Relaxed crystal structures

In2SiS5 (P63/mmc), relaxed in r2SCAN+rVV10:
{"group": "P6_3/mmc", "cell": {"a": 3.938, "c": 25.685}, "sites": [["In", "4f", "1/3", "2/3", 0.6028], ["Si", "2b", 0, 0, 0.25], ["S", "2c", "1/3", "2/3", 0.25], ["S", "4e", 0, 0, 0.1649], ["S", "4f", "1/3", "2/3", 0.0574]]}

In2SiS5 (P-1), relaxed in r2SCAN+rVV10:
{"group": "P-1", "cell": {"a": 9.486, "b": 10.307, "c": 7.497, "alpha": 89.91, "beta": 100.79, "gamma": 105.43}, "sites": [["In", "2i", 0.3301, 0.7011, 0.461], ["In", "2i", 0.3149, 0.7088, 0.954], ["In", "2i", 0.1126, 0.3834, 0.6536], ["In", "2i", 0.1199, 0.9354, 0.1822], ["Si", "2i", 0.2982, 0.0696, 0.7106], ["Si", "2i", 0.29, 0.3284, 0.191], ["S", "2i", 0.087, 0.1689, 0.1482], ["S", "2i", 0.1251, 0.6878, 0.1788], ["S", "2i", 0.3034, 0.4502, 0.9622], ["S", "2i", 0.306, 0.9602, 0.951], ["S", "2i", 0.0975, 0.1339, 0.6363], ["S", "2i", 0.1211, 0.6316, 0.6522], ["S", "2i", 0.3054, 0.4406, 0.4353], ["S", "2i", 0.3132, 0.9578, 0.4822], ["S", "2i", 0.4768, 0.2426, 0.2405], ["S", "2i", 0.4796, 0.2498, 0.7535]]}

In2SiS5 (Cmc21), relaxed in r2SCAN+rVV10:
{"group": "Cmc2_1", "cell": {"a": 18.984, "b": 6.674, "c": 6.12}, "sites": [["In", "8b", 0.1865, 0.3211, 0], ["Si", "4a", 0, 0.3451, -0.0448], ["S", "4a", 0, 0.3604, 0.3134], ["S", "8b", 0.0841, 0.1586, 0.8539], ["S", "8b", 0.1944, 0.3131, 0.4073]]}

In2SiS5 (P1), relaxed in r2SCAN+rVV10:
{"group": "P1", "cell": {"a": 7.54, "b": 7.543, "c": 31, "alpha": 78.47, "beta": 94.38, "gamma": 119.12}, "sites": [["In", "1a", 0.15, 0.3, 0.0503], ["In", "1a", 0.6389, 0.7856, 0.0544], ["In", "1a", 0.1479, 0.7902, 0.0492], ["In", "1a", 0.632, 0.226, 0.1287], ["In", "1a", 0.9685, 0.8662, 0.1631], ["In", "1a", 0.7967, 0.4648, 0.2544], ["In", "1a", 0.2747, 0.9423, 0.2553], ["In", "1a", 0.7945, 0.9438, 0.2549], ["In", "1a", 0.2756, 0.3823, 0.3377], ["In", "1a", 0.6077, 0.0308, 0.3622], ["In", "1a", 0.9354, 0.6658, 0.3904], ["In", "1a", 0.4258, 0.6041, 0.4686], ["In", "1a", 0.9208, 0.0969, 0.4727], ["In", "1a", 0.4252, 0.0946, 0.474], ["In", "1a", 0.5746, 0.7863, 0.6067], ["In", "1a", -0.0296, 0.0669, 0.9218], ["Si", "1a", 0.9159, 0.5438, 0.5354], ["Si", "1a", 0.7504, 0.1871, 0.6324], ["Si", "1a", 0.3517, 0.4393, 0.6966], ["Si", "1a", 0.9715, 0.2739, 0.7336], ["Si", "1a", 0.5879, 0.6044, 0.7893], ["Si", "1a", 0.7206, 0.9481, 0.8267], ["Si", "1a", 0.3936, 0.278, 0.8893], ["Si", "1a", 0.6548, 0.3499, 0.9852], ["S", "1a", -0.0264, -0.0066, 0.0096], ["S", "1a", 0.4984, 0.0191, 0.0067], ["S", "1a", -0.0281, 0.4946, 0.0027], ["S", "1a", 0.4966, 0.494, 0.0052], ["S", "1a", 0.3019, 0.5851, 0.0952], ["S", "1a", 0.8229, 0.6049, 0.1071], ["S", "1a", 0.2762, 0.0629, 0.1058], ["S", "1a", 0.8209, 0.068, 0.1067], ["S", "1a", 0.6243, 0.1541, 0.2136], ["S", "1a", 0.1235, 0.1512, 0.2118], ["S", "1a", 0.6322, 0.6604, 0.2111], ["S", "1a", 0.1276, 0.6568, 0.2117], ["S", "1a", 0.948, 0.7339, 0.3104], ["S", "1a", 0.4614, 0.762, 0.311], ["S", "1a", 0.9235, 0.2246, 0.3104], ["S", "1a", 0.4583, 0.2287, 0.3097], ["S", "1a", 0.2616, 0.305, 0.4234], ["S", "1a", 0.7492, 0.2855, 0.418], ["S", "1a", 0.2904, 0.8315, 0.4168], ["S", "1a", 0.7569, 0.8284, 0.4168], ["S", "1a", 0.5838, 0.8823, 0.5154], ["S", "1a", 1.0809, 0.8836, 0.5183], ["S", "1a", 0.5984, 0.4038, 0.5155], ["S", "1a", 1.0824, 0.4023, 0.516], ["S", "1a", 0.9167, 0.5214, 0.6039], ["S", "1a", 0.3924, 0.4239, 0.6303], ["S", "1a", 0.918, 0.0458, 0.6183], ["S", "1a", 0.4504, 0.0294, 0.6097], ["S", "1a", 0.1505, 0.1305, 0.7268], ["S", "1a", 0.6903, 0.1599, 0.7], ["S", "1a", 0.1767, 0.5856, 0.7048], ["S", "1a", 0.6464, 0.5973, 0.7226], ["S", "1a", 0.4426, 0.7819, 0.795], ["S", "1a", 0.8742, 0.7827, 0.8164], ["S", "1a", 0.4367, 0.2905, 0.8207], ["S", "1a", 0.9004, 0.2702, 0.799], ["S", "1a", 0.6982, 0.4163, 0.916], ["S", "1a", 0.2323, 0.4265, 0.9026], ["S", "1a", 0.6371, 0.9201, 0.8922], ["S", "1a", 0.2155, 0.9547, 0.9104]]}

In2SiS5 (C2), no spin, relaxed in r2SCAN+rVV10:
{"group": "C2", "cell": {"a": 12.879, "b": 7.654, "c": 30.39, "beta": 92.92}, "sites": [["In", "4c", 0.0207, 0, 0.0779], ["In", "4c", 0.1009, 0.7474, 0.2061], ["In", "4c", 0.1025, 0.2527, 0.2098], ["In", "4c", 0.1507, 0.0014, 0.7892], ["In", "4c", 0.1633, 0.4977, 0.0989], ["In", "4c", 0.1678, 0.5017, 0.8759], ["In", "4c", 0.1904, 0.5126, 0.3432], ["In", "4c", 0.2496, 0.7498, 0.0004], ["Si", "4c", 0.1397, 0.5006, 0.7271], ["Si", "4c", 0.1788, 0.7493, 0.4355], ["Si", "4c", 0.1826, 0.7129, 0.6294], ["Si", "4c", 0.1937, 0.5044, 0.5284], ["S", "4c", 0.0127, 0.0028, 0.1624], ["S", "4c", 0.0171, 0.4968, 0.1547], ["S", "4c", 0.0612, 0.2554, 0.7435], ["S", "4c", 0.0616, 0.7409, 0.7462], ["S", "4c", 0.0855, 0.7306, 0.0474], ["S", "4c", 0.0859, 0.2678, 0.0468], ["S", "4c", 0.1134, 0.4784, 0.6584], ["S", "4c", 0.1144, 0.7717, 0.3701], ["S", "4c", 0.1226, 0.9538, 0.6512], ["S", "4c", 0.1235, 0.5112, 0.4628], ["S", "4c", 0.1288, 0.7195, 0.5616], ["S", "4c", 0.1403, 0.9874, 0.4669], ["S", "4c", 0.1539, 0.208, 0.3581], ["S", "4c", 0.1546, 0.2602, 0.5567], ["S", "4c", 0.1575, 0.5003, 0.9553], ["S", "4c", 0.1697, 0.9989, 0.9481], ["S", "4c", 0.1849, 0.5067, 0.2533], ["S", "4c", 0.1958, 0.9976, 0.2544], ["S", "4c", 0.2443, 0.2277, 0.846], ["S", "4c", 0.2458, 0.7725, 0.8449]]}

In2SiS5 (P21), relaxed in r2SCAN+rVV10:
{"group": "P2_1", "cell": {"a": 6.477, "b": 6.203, "c": 10.032, "beta": 108.33}, "sites": [["In", "2a", 0.446, 0, 0.1716], ["In", "2a", 0.666, 0.0172, 0.5979], ["Si", "2a", 0.2261, 0.013, 0.7971], ["S", "2a", 0.8417, 0.3661, 0.0314], ["S", "2a", 0.4427, 0.4103, 0.1878], ["S", "2a", -0.0177, 0.3679, 0.3869], ["S", "2a", 0.6508, 0.4199, 0.6078], ["S", "2a", 0.1936, 0.3509, 0.7937]]}

In2SiS5 (P21/c), relaxed in r2SCAN+rVV10:
{"group": "P2_1/n", "cell": {"a": 9.22, "b": 11.514, "c": 7.228, "beta": 93.97}, "sites": [["In", "4e", 0.0654, 0.013, 0.2474], ["In", "4e", 0.4355, 0.2054, 0.5399], ["Si", "4e", 0.341, 0.2375, 0.0161], ["S", "4e", 0.3564, 0.4059, 0.5475], ["S", "4e", 0.5301, 0.347, 0.0704], ["S", "4e", 0.1778, 0.3625, -0.0359], ["S", "4e", 0.3114, 0.1205, 0.2492], ["S", "4e", 0.3879, 0.1072, 0.8267]]}

In2S3 (P3m1), no spin, relaxed in r2SCAN+rVV10:
{"group": "P3m1", "cell": {"a": 3.88, "c": 9.207}, "sites": [["S", "1a", 0, 0, 0], ["In", "1b", "1/3", "2/3", 0.1337], ["S", "1c", "2/3", "1/3", 0.3044], ["In", "1c", "2/3", "1/3", 0.5663], ["S", "1b", "1/3", "2/3", 0.6851]]}

In2SiS5 (P1), relaxed in r2SCAN+rVV10:
{"group": "P1", "cell": {"a": 6.651, "b": 15.536, "c": 15.339, "alpha": 97.27, "beta": 86.67, "gamma": 90}, "sites": [["In", "1a", 0.319, 0, 0.0789], ["In", "1a", 0.3178, 0.2495, 0.0823], ["In", "1a", 0.3165, 0.5001, 0.0801], ["In", "1a", 0.3183, 0.7509, 0.0805], ["In", "1a", 0.8158, 0.1246, 0.081], ["In", "1a", 0.8177, 0.3757, 0.0825], ["In", "1a", 0.82, 0.624, 0.0779], ["In", "1a", 0.8182, 0.8737, 0.0802], ["In", "1a", 0.6038, 0.0324, 0.3433], ["In", "1a", 0.5997, 0.2816, 0.3451], ["In", "1a", 0.6007, 0.5324, 0.3438], ["In", "1a", 0.6041, 0.7832, 0.3424], ["In", "1a", 0.1006, 0.1587, 0.3438], ["In", "1a", 0.1031, 0.4084, 0.3448], ["In", "1a", 0.1037, 0.6567, 0.3423], ["In", "1a", 0.1009, 0.9081, 0.3436], ["Si", "1a", 0.2116, 0.0882, 0.6775], ["Si", "1a", 0.0253, 0.2847, 0.7189], ["Si", "1a", 0.7116, 0.4359, 0.6775], ["Si", "1a", 0.5253, 0.2497, 0.7189], ["Si", "1a", 0.5458, 0.5973, 0.7431], ["Si", "1a", 0.73, 0.7829, 0.7003], ["Si", "1a", 0.0458, 0.9432, 0.743], ["Si", "1a", 0.23, 0.7469, 0.7003], ["S", "1a", -0.0077, -0.0107, 0.0003], ["S", "1a", -0.0067, 0.2403, 0.0029], ["S", "1a", -0.0058, 0.4884, -0.0017], ["S", "1a", -0.0036, 0.7395, -0.0008], ["S", "1a", 0.4941, 0.1154, -0.0011], ["S", "1a", 0.4938, 0.3648, 0.0025], ["S", "1a", 0.4928, 0.6156, -0.0001], ["S", "1a", 0.4952, 0.8651, -0.0005], ["S", "1a", 0.6357, 0.0125, 0.1858], ["S", "1a", 0.6342, 0.2626, 0.1876], ["S", "1a", 0.6351, 0.5137, 0.186], ["S", "1a", 0.6375, 0.7626, 0.1849], ["S", "1a", 0.1351, 0.1375, 0.1862], ["S", "1a", 0.1353, 0.389, 0.1874], ["S", "1a", 0.1366, 0.6377, 0.1848], ["S", "1a", 0.1354, 0.8885, 0.1859], ["S", "1a", 0.259, 0.0426, 0.4167], ["S", "1a", 0.2554, 0.2924, 0.4194], ["S", "1a", 0.2578, 0.5429, 0.4203], ["S", "1a", 0.2592, 0.7916, 0.4152], ["S", "1a", 0.7571, 0.1662, 0.419], ["S", "1a", 0.7575, 0.4163, 0.4173], ["S", "1a", 0.7593, 0.6667, 0.4156], ["S", "1a", 0.7574, 0.917, 0.4195], ["S", "1a", 0.5262, 0.1158, 0.6646], ["S", "1a", 0.1663, -0.0396, 0.613], ["S", "1a", 0.0941, 0.0709, 0.8067], ["S", "1a", 0.0505, 0.1806, 0.6137], ["S", "1a", 0.2649, 0.2828, 0.8062], ["S", "1a", 0.765, 0.2734, 0.8062], ["S", "1a", 0.5505, 0.3275, 0.6137], ["S", "1a", 0.0262, 0.405, 0.6645], ["S", "1a", 0.2302, 0.6255, 0.7515], ["S", "1a", 0.5941, 0.4854, 0.8067], ["S", "1a", 0.6663, 0.5476, 0.6131], ["S", "1a", 0.7032, 0.7067, 0.8058], ["S", "1a", 0.4903, 0.7595, 0.6123], ["S", "1a", 0.9904, 0.7483, 0.6123], ["S", "1a", 0.2033, 0.8495, 0.8058], ["S", "1a", 0.7302, 0.9171, 0.7515]]}

In2SiS5 (P21/c), relaxed in r2SCAN+rVV10:
{"group": "P2_1/c", "cell": {"a": 7.712, "b": 6.278, "c": 19.525, "beta": 101.68}, "sites": [["In", "4e", 0.3491, 0.8192, 0.2079], ["In", "4e", 0.8607, 0.8268, 0.2084], ["Si", "4e", 0.0266, 0.8482, 0.0516], ["S", "4e", 0.358, 0.2243, 0.2194], ["S", "4e", 0.8535, 0.2301, 0.2117], ["S", "4e", 0.2803, 0.7093, 0.0878], ["S", "4e", 0.813, 0.7073, 0.0891], ["S", "4e", 0.0317, 0.1897, 0.0593]]}

In2SiS5 (Pc), relaxed in r2SCAN+rVV10:
{"group": "Pc", "cell": {"a": 15.361, "b": 15.515, "c": 6.655, "beta": 97.9}, "sites": [["In", "2a", 0, 0.0614, 0], ["In", "2a", 0.0011, 0.1882, 0.5032], ["In", "2a", 0.0011, 0.3118, 0], ["In", "2a", 0.0021, 0.4371, 0.5036], ["In", "2a", 0.2621, 0.0627, 0.4117], ["In", "2a", 0.2643, 0.4382, 0.9138], ["In", "2a", 0.2645, 0.188, 0.9145], ["In", "2a", 0.2648, 0.312, 0.4121], ["Si", "2a", 0.602, 0.327, 0.8704], ["Si", "2a", 0.626, 0.0176, 0.3546], ["Si", "2a", 0.6448, 0.482, 0.5626], ["Si", "2a", 0.6674, 0.1738, 0.0484], ["S", "2a", 0.1573, 0.0628, 0.0465], ["S", "2a", 0.1584, 0.1884, 0.5477], ["S", "2a", 0.1587, 0.3123, 0.0463], ["S", "2a", 0.1593, 0.4369, 0.5486], ["S", "2a", 0.342, 0.0625, 0.7713], ["S", "2a", 0.3444, 0.3132, 0.7723], ["S", "2a", 0.3454, 0.1866, 0.2737], ["S", "2a", 0.3446, 0.437, 0.2733], ["S", "2a", 0.5389, 0.0046, 0.5783], ["S", "2a", 0.5386, 0.207, 0.9068], ["S", "2a", 0.5395, 0.4285, 0.0169], ["S", "2a", 0.5935, 0.3541, 0.5535], ["S", "2a", 0.6802, 0.1448, 0.3653], ["S", "2a", 0.7312, 0.0732, 0.8993], ["S", "2a", 0.7318, 0.2936, 0.0145], ["S", "2a", 0.7326, 0.4944, 0.339], ["S", "2a", 0.9249, 0.3129, 0.6427], ["S", "2a", 0.9258, 0.0634, 0.6416], ["S", "2a", 0.9277, 0.1869, 0.1445], ["S", "2a", 0.9293, 0.4371, 0.1449]]}

In2S3 (Cc), no spin, relaxed in r2SCAN+rVV10:
{"group": "Cc", "cell": {"a": 11.824, "b": 6.86, "c": 7.543, "beta": 121.94}, "sites": [["In", "4a", 0.333, 0.074, 0], ["In", "4a", 0.6777, 0.0962, 0.0123], ["S", "4a", 0.1231, 0.0727, 0.3978], ["S", "4a", 0.4738, 0.1039, 0.3958], ["S", "4a", 0.8185, 0.0737, 0.4028]]}

In2SiS5 (P-1), relaxed in r2SCAN+rVV10:
{"group": "P-1", "cell": {"a": 6.695, "b": 9.763, "c": 12.163, "alpha": 90.31, "beta": 90.48, "gamma": 110.2}, "sites": [["In", "2i", 0.5839, 0.197, 0.0052], ["In", "2i", 0.2329, 0.3951, 0.017], ["In", "2i", 0.7113, 0.777, 0.2941], ["In", "2i", 0.3319, 0.0067, 0.2994], ["Si", "2i", 0.953, 0.2113, 0.2968], ["Si", "2i", 0.1362, 0.5852, 0.2995], ["S", "2i", 0.9402, 0.1894, 0.125], ["S", "2i", 0.5678, 0.4067, 0.1202], ["S", "2i", 0.1326, 0.5974, 0.1241], ["S", "2i", 0.7605, 0.8187, 0.102], ["S", "2i", 0.3064, -0.0127, 0.1031], ["S", "2i", 0.888, 0.398, 0.3616], ["S", "2i", 0.4176, 0.5907, 0.3803], ["S", "2i", 0.0596, 0.7665, 0.3727], ["S", "2i", 0.6965, 0.0258, 0.3724], ["S", "2i", 0.2324, 0.2054, 0.3765]]}

In2SiS5 (C2/m), relaxed in r2SCAN+rVV10:
{"group": "C2/m", "cell": {"a": 13.383, "b": 7.729, "c": 14.789, "beta": 99.91}, "sites": [["In", "4i", 0.1318, 0, 0.3052], ["In", "4i", 0.3496, 0, 0.5829], ["In", "8j", 0.1243, 0.2563, 0.6981], ["Si", "4i", 0.0775, 0, 0.949], ["Si", "4i", 0.2596, 0, 0.1357], ["S", "4g", 0, 0.2107, 0], ["S", "4i", 0.0581, 0, 0.8026], ["S", "4i", 0.1732, 0, 0.6042], ["S", "4i", 0.2382, 0, 0.989], ["S", "4i", 0.3146, 0, 0.4038], ["S", "4i", 0.419, 0, 0.1852], ["S", "8j", 0.0543, 0.231, 0.3957], ["S", "8j", 0.1986, 0.2226, 0.1931]]}

In2SiS5 (C2/m), no spin, relaxed in r2SCAN+rVV10:
{"group": "C2/m", "cell": {"a": 13.105, "b": 7.532, "c": 14.738, "beta": 100.54}, "sites": [["In", "4i", 0.7936, 0, 0.3022], ["In", "4i", 0.6854, 0, 0.5867], ["In", "8j", 0.9578, 0.2489, 0.704], ["Si", "4i", 0.0853, 0, 0.9592], ["Si", "4i", 0.2643, 0, 0.1578], ["S", "4g", 0, 0.2169, 0], ["S", "4i", 0.0667, 0, 0.8096], ["S", "4i", 0.8714, 0, 0.5977], ["S", "4i", 0.2475, 0, 1.0083], ["S", "4i", 0.6437, 0, 0.3904], ["S", "4i", 0.4325, 0, 0.187], ["S", "8j", 0.9076, 0.2265, 0.402], ["S", "8j", 0.1929, 0.2411, 0.1944]]}
